Relaxed surfaces of K3Al2SbTe3 (C2)

Miller indices refer to the conventional cell with roughly a = 14.8 Å, b = 11.5 Å, c = 7.3 Å, beta = 90.5°. A slab's termination, or an adsorbate's site, needn't be the most stable one. Unless it was free, the lattice is the bulk crystal's, which may come from another functional.

A (101) slab (16 Al, 24 K, 8 Sb and 24 Te atoms), relaxed in r2SCAN+rVV10:
72
Lattice="11.237 0 0 0 16.587 0 0 0 26.7103" pbc="T T F"
K 1.54 16.038 7.65
K 6.973 13.416 7.678
K 4.095 7.694 7.792
Sb 9.4 15.873 7.807
K 9.839 5.096 7.897
Te 7.514 7.62 7.957
Te 4.735 10.976 8.211
Te 0.855 2.713 8.266
Te 0.723 7.878 8.262
Te 4.857 16.242 8.293
Al 7.313 0.396 8.629
Al 9.627 8.925 8.629
K 1.417 11.223 9.144
Al 10.127 1.387 9.265
K 4.132 2.929 9.255
Al 6.811 9.911 9.312
Sb 9.125 11.25 9.409
Te 7.722 2.791 9.523
Sb 3.552 6.02 10.901
Al 1.364 7.427 10.855
Te 2.093 14.447 10.92
Al 4.299 15.985 10.947
K 9.841 14.251 10.998
K 6.974 5.925 11.062
K 4.594 12.052 11.506
K 1.015 3.699 11.57
Te 10.219 6.521 11.596
Te 6.599 14.841 11.559
Te 10.363 0.916 11.903
Te 6.445 9.253 11.873
Te 2.006 9.595 12.309
Sb 3.63 1.407 12.442
Al 4.203 8.03 12.453
K 9.717 9.785 12.635
Al 1.477 16.527 12.57
K 7.084 1.48 12.735
K 1.465 12.728 13.975
K 4.098 4.424 14.075
Al 7.095 14.269 14.14
Al 9.821 6.178 14.257
Sb 9.248 12.801 14.268
Te 7.624 4.614 14.401
Te 0.827 4.955 14.838
Te 4.744 13.293 14.807
Te 4.601 7.688 15.114
K 6.634 10.51 15.14
K 10.213 2.157 15.205
Te 0.981 15.955 15.152
K 1.356 8.284 15.648
K 4.223 16.545 15.712
Sb 9.171 8.188 15.81
Al 9.918 14.811 15.763
Te 7.711 16.348 15.79
Al 6.982 6.782 15.855
Te 2.103 11.417 17.187
Sb 3.507 2.959 17.301
Al 1.192 4.297 17.399
Al 4.509 12.822 17.446
K 9.751 11.279 17.455
K 7.036 2.985 17.567
Al 4.008 5.284 18.081
Al 1.694 13.813 18.081
Te 6.341 6.331 18.448
Te 6.473 11.496 18.444
Te 10.475 14.554 18.417
Te 10.354 3.233 18.499
Te 1.896 6.588 18.754
K 4.221 9.113 18.813
K 9.714 6.514 18.918
Sb 3.782 14.923 18.903
K 1.355 0.793 19.032
K 7.158 14.758 19.06

A (100) slab (8 Al, 12 K, 4 Sb and 12 Te atoms), relaxed in r2SCAN+rVV10 with the first 16 atoms held:
36
Lattice="7.1152 0 0 0 11.237 0 0 0 30.5469" pbc="T T F"
Al 4.833 9.809 12.224
Te 5.878 0.931 12.788
Te 2.319 10.349 12.788
Te 1.893 3.552 13.396
Sb 5.452 7.655 13.533
K 5.477 4.211 13.584
K 1.932 7.077 13.574
K 3.554 1.09 15.273
K 7.112 10.145 15.273
K 1.63 4.211 16.963
K 5.176 7.077 16.973
Sb 1.656 7.655 17.014
Te 5.215 3.552 17.15
Te 1.23 0.931 17.759
Te 4.789 10.349 17.759
Al 2.275 9.809 18.323
K 3.641 6.586 7.841
K 5.179 1.463 9.449
Sb 1.6 2.047 9.407
Te 5.134 9.167 9.599
K 1.543 9.862 9.558
Te 1.187 6.54 10.142
Te 4.806 4.687 10.231
Al 2.245 4.18 10.763
Al 5.841 6.976 11.047
Al 1.259 1.385 11.909
Al 5.876 1.37 18.614
Al 1.269 7 19.513
Al 4.859 4.2 19.767
Te 5.876 6.572 20.338
Te 2.359 4.749 20.388
Te 1.909 9.193 20.91
K 2.017 1.414 20.987
Sb 5.536 2.045 21.129
K 5.431 9.797 21.095
K 7.093 4.647 22.741

A (001) slab (16 Al, 24 K, 8 Sb and 24 Te atoms), relaxed in r2SCAN+rVV10 with the first 34 atoms held:
72
Lattice="9.3658 0 0 -4.1161 17.981 0 0 0 29.7905" pbc="T T F"
Te 4.542 2.295 12.574
Al -0.072 5.184 12.615
Te -2.199 11.285 12.574
Al 2.553 14.174 12.615
K 7.133 0.149 12.96
Te 2.365 6.213 13
K 0.392 9.139 12.96
Te 4.989 15.204 13
Sb 0.173 2.675 13.235
Sb 2.798 11.665 13.235
K 4.822 8.88 13.26
K -1.918 17.87 13.26
Al 2.542 3.612 13.647
Al 5.167 12.603 13.647
Te 7.428 6.733 13.66
Te 0.687 15.723 13.66
K 6.653 3.624 14.895
K -0.088 12.614 14.895
Te 3.452 3.752 16.13
Al -1.549 7.567 16.144
Te 6.076 12.742 16.13
Al 1.075 16.557 16.144
K 2.121 6.854 16.53
K 4.746 15.845 16.53
Sb 6.755 0.588 16.555
Sb 0.014 9.578 16.555
K 0.489 2.189 16.83
Te 5.37 8.466 16.791
K 3.114 11.18 16.83
Te -1.371 17.457 16.791
Al 4.416 1.526 17.175
Te -0.845 5.278 17.216
Al -2.325 10.517 17.175
Te 1.779 14.269 17.216
K 6.652 3.6 7.363
Te 6.212 12.705 8.517
Te 3.571 3.752 8.562
K 4.861 15.744 9.214
K 2.182 6.864 9.3
Sb 6.897 0.764 9.391
Sb 0.105 9.712 9.413
K 3.287 11.3 9.591
Al 1.203 16.795 9.639
Al -1.477 7.814 9.724
Te 5.408 8.501 9.744
Te -1.264 17.533 9.704
K 0.749 2.279 9.815
Al -2.289 10.785 9.908
Al 4.473 1.776 9.95
Te -0.885 5.285 9.985
Te 1.791 14.328 10.016
K -1.449 14.238 11.081
K 5.264 5.315 11.208
K -1.331 14.425 18.583
K 5.492 5.389 18.723
Te 4.523 2.311 19.748
Te -2.23 11.323 19.833
Al 2.294 14.199 19.832
Al -0.33 5.21 19.895
Al 2.291 3.581 20.045
Te 2.312 6.16 20.026
K 0.227 8.875 19.988
Te 4.891 15.156 20.102
K 6.977 0.06 20.172
Al 4.906 12.588 20.173
Sb 0.01 2.618 20.38
Sb 2.618 11.581 20.388
K -1.905 17.846 20.521
K 4.86 8.708 20.552
Te 0.644 15.576 21.235
Te 7.448 6.618 21.283
K -0.014 12.563 22.445

A (100) slab (16 Al, 24 K, 8 Sb and 24 Te atoms), relaxed in r2SCAN+rVV10:
72
Lattice="7.1152 0 0 0 22.474 0 0 0 30.5469" pbc="T T F"
K 7.052 4.2 7.603
K 3.574 7.075 7.701
Sb 1.547 1.93 9.312
K 1.755 20.865 9.327
K 5.258 12.882 9.351
Sb 1.67 13.215 9.365
K 5.032 1.323 9.635
Te 5.114 9.273 9.557
Te 5.268 20.471 9.579
K 1.485 9.928 9.67
Te 1.098 6.502 9.844
Te 4.686 4.774 9.883
Te 4.723 16.041 10.003
Te 1.156 17.749 10.073
Al 2.182 4.135 10.555
Al 2.254 15.458 10.618
Al 5.773 7.033 10.866
Al 5.837 18.19 10.943
Al 1.224 1.326 11.87
Al 1.332 12.659 11.867
Al 4.894 20.994 12.132
Al 4.827 9.843 12.22
Te 5.938 12.141 12.742
Te 2.36 21.622 12.715
Te 5.921 0.94 12.837
Te 2.352 10.362 12.874
Te 1.956 3.622 13.158
Te 1.898 14.817 13.299
K 5.506 4.199 13.406
Sb 5.512 7.575 13.381
K 5.458 15.455 13.386
K 1.898 18.285 13.444
K 1.951 7.075 13.451
Sb 5.431 18.857 13.473
K 3.554 1.094 15.273
K 7.112 10.126 15.273
K 3.554 12.498 15.273
K 7.112 21.263 15.273
K 1.602 4.199 17.141
K 5.157 7.075 17.096
K 5.21 18.285 17.103
Sb 1.677 18.857 17.074
Sb 1.596 7.575 17.166
Te 5.21 14.817 17.248
K 1.65 15.455 17.161
Te 5.152 3.622 17.389
Te 1.187 0.94 17.71
Te 4.756 10.362 17.672
Te 1.17 12.141 17.805
Te 4.748 21.622 17.832
Al 2.281 9.843 18.327
Al 2.214 20.994 18.415
Al 5.884 1.326 18.677
Al 5.776 12.659 18.68
Al 1.271 18.19 19.604
Al 1.335 7.033 19.681
Al 4.854 15.458 19.929
Al 4.925 4.135 19.992
Te 2.385 16.041 20.544
Te 5.952 17.749 20.473
Te 2.422 4.774 20.664
Te 6.01 6.502 20.703
K 2.076 1.323 20.912
K 5.623 9.928 20.877
Te 1.994 9.273 20.99
Te 1.84 20.471 20.968
Sb 5.561 1.93 21.235
K 1.85 12.882 21.195
Sb 5.437 13.215 21.181
K 5.353 20.865 21.22
K 3.534 7.075 22.846
K 0.056 4.2 22.944

A (100) slab (12 Al, 18 K, 6 Sb and 18 Te atoms), relaxed in r2SCAN+rVV10 with the first 20 atoms held:
54
Lattice="7.1152 0 0 0 11.237 0 0 0 38.0403" pbc="T T F"
K 3.554 1.09 15.273
K 7.112 10.145 15.273
K 1.63 4.211 16.963
K 5.176 7.077 16.973
Sb 1.656 7.655 17.014
Te 5.215 3.552 17.15
Te 1.23 0.931 17.759
Te 4.789 10.349 17.759
Al 2.275 9.809 18.323
Al 5.861 1.365 18.569
Al 1.243 6.983 19.471
Al 4.83 4.191 19.718
Te 2.315 4.73 20.282
Te 5.874 6.55 20.281
Te 1.889 9.171 20.89
Sb 5.449 2.036 21.027
K 1.929 1.458 21.067
K 5.474 9.83 21.078
K 7.108 4.526 22.767
K 3.55 6.708 22.767
K 3.653 6.574 7.697
K 5.179 1.422 9.337
Sb 1.601 1.983 9.291
Te 5.092 9.136 9.499
K 1.51 9.818 9.536
Te 1.162 6.491 9.955
Te 4.792 4.651 10.086
Al 2.232 4.144 10.606
Al 5.832 6.933 10.907
Al 1.268 1.365 11.807
Al 4.814 9.766 12.125
Te 5.89 0.889 12.676
Te 2.326 10.36 12.772
Te 1.888 3.562 13.241
K 1.941 7.047 13.393
Sb 5.499 7.6 13.403
K 5.454 4.165 13.465
K 5.201 1.495 24.592
Sb 1.662 2.027 24.633
K 1.614 9.86 24.672
Te 5.158 9.219 24.825
Te 1.201 6.566 25.261
Te 4.78 4.791 25.363
Al 2.252 4.206 25.942
Al 5.881 7.031 26.218
Al 1.276 1.415 27.148
Al 4.862 9.859 27.432
Te 5.888 0.993 27.982
Te 2.378 10.435 28.096
Te 1.889 3.633 28.523
K 2.042 7.082 28.498
K 5.414 4.219 28.702
Sb 5.572 7.687 28.746
K 7.073 10.283 30.399

A (101) slab (24 Al, 36 K, 12 Sb and 36 Te atoms), relaxed in r2SCAN+rVV10 with the first 36 atoms held:
108
Lattice="11.237 0 0 0 16.587 0 0 0 33.1391" pbc="T T F"
K 4.16 4.426 14.226
K 1.407 12.715 14.21
Sb 9.201 12.772 14.209
Al 7.046 14.22 14.211
Te 7.685 4.603 14.266
Al 9.872 6.162 14.29
Te 0.888 4.97 14.911
Te 4.687 13.263 14.912
K 10.147 2.195 14.962
Te 4.687 7.714 15.012
K 6.711 10.489 14.962
Te 0.888 16.007 15.014
Al 9.872 14.816 15.635
Al 7.046 6.757 15.714
Sb 9.201 8.205 15.716
K 1.407 8.263 15.715
Te 7.685 16.375 15.659
K 4.16 16.552 15.699
K 7.026 2.897 17.424
Sb 3.582 2.954 17.423
Al 1.428 4.402 17.425
K 9.779 11.195 17.44
Te 2.066 11.372 17.48
Al 4.254 12.931 17.504
Te 10.306 3.445 18.127
Te 6.507 11.739 18.126
K 1.092 0.671 18.177
Te 6.507 6.189 18.228
K 4.529 8.964 18.177
Te 10.306 14.483 18.227
Al 4.254 4.998 18.849
Te 2.066 6.557 18.873
K 9.779 6.734 18.914
Al 1.428 13.526 18.929
Sb 3.582 14.974 18.93
K 7.026 15.032 18.929
K 6.944 13.457 7.612
K 1.534 16.043 7.636
Sb 9.378 15.9 7.724
K 9.886 5.163 7.831
K 4.113 7.719 7.773
Te 7.544 7.677 7.866
Te 0.87 2.748 8.179
Te 4.719 11.016 8.165
Te 0.749 7.92 8.268
Te 4.845 16.244 8.309
Al 7.294 0.469 8.474
Al 9.65 8.999 8.513
Al 10.109 1.447 9.131
K 1.423 11.253 9.148
K 4.127 2.944 9.222
Al 6.826 9.973 9.215
Sb 9.137 11.314 9.307
Te 7.709 2.859 9.368
Sb 3.583 6.03 10.884
Al 1.386 7.433 10.863
Te 2.067 14.448 10.925
K 7.018 5.966 10.979
K 9.796 14.285 10.966
Al 4.293 15.969 10.972
K 1.071 3.717 11.534
K 4.526 12.037 11.513
Te 10.278 6.475 11.619
Te 6.54 14.763 11.623
Te 10.343 0.974 11.757
Te 6.472 9.291 11.761
Te 2.02 9.607 12.33
Sb 3.619 1.432 12.422
Al 4.238 8.067 12.383
K 9.752 9.775 12.526
Al 1.444 16.579 12.469
K 7.057 1.469 12.578
K 4.134 1.385 20.613
K 1.439 9.69 20.561
Sb 9.237 9.728 20.717
Al 7.062 11.168 20.67
Te 7.639 1.553 20.809
Al 9.856 3.093 20.756
Te 0.853 1.869 21.378
Te 4.725 10.185 21.382
Te 4.659 4.685 21.52
Te 0.921 12.984 21.516
K 6.69 7.443 21.605
K 10.145 15.71 21.626
K 1.399 5.194 22.16
Al 9.911 11.778 22.167
Te 7.686 13.299 22.214
K 4.178 13.461 22.173
Al 7.005 3.727 22.276
Sb 9.201 5.129 22.255
Te 2.09 8.301 23.771
Sb 3.519 16.433 23.833
Al 1.208 1.187 23.924
K 9.745 8.216 23.917
Al 4.491 9.713 24.008
K 7.042 16.493 23.991
Al 4.031 2.16 24.626
Al 1.675 10.69 24.665
Te 10.464 11.503 24.83
Te 6.367 3.24 24.871
Te 10.337 0.144 24.974
Te 6.488 8.412 24.96
Te 1.925 3.483 25.274
K 4.267 5.996 25.308
K 9.732 3.441 25.367
Sb 3.759 11.847 25.415
K 7.152 11.704 25.503
K 1.325 14.289 25.527
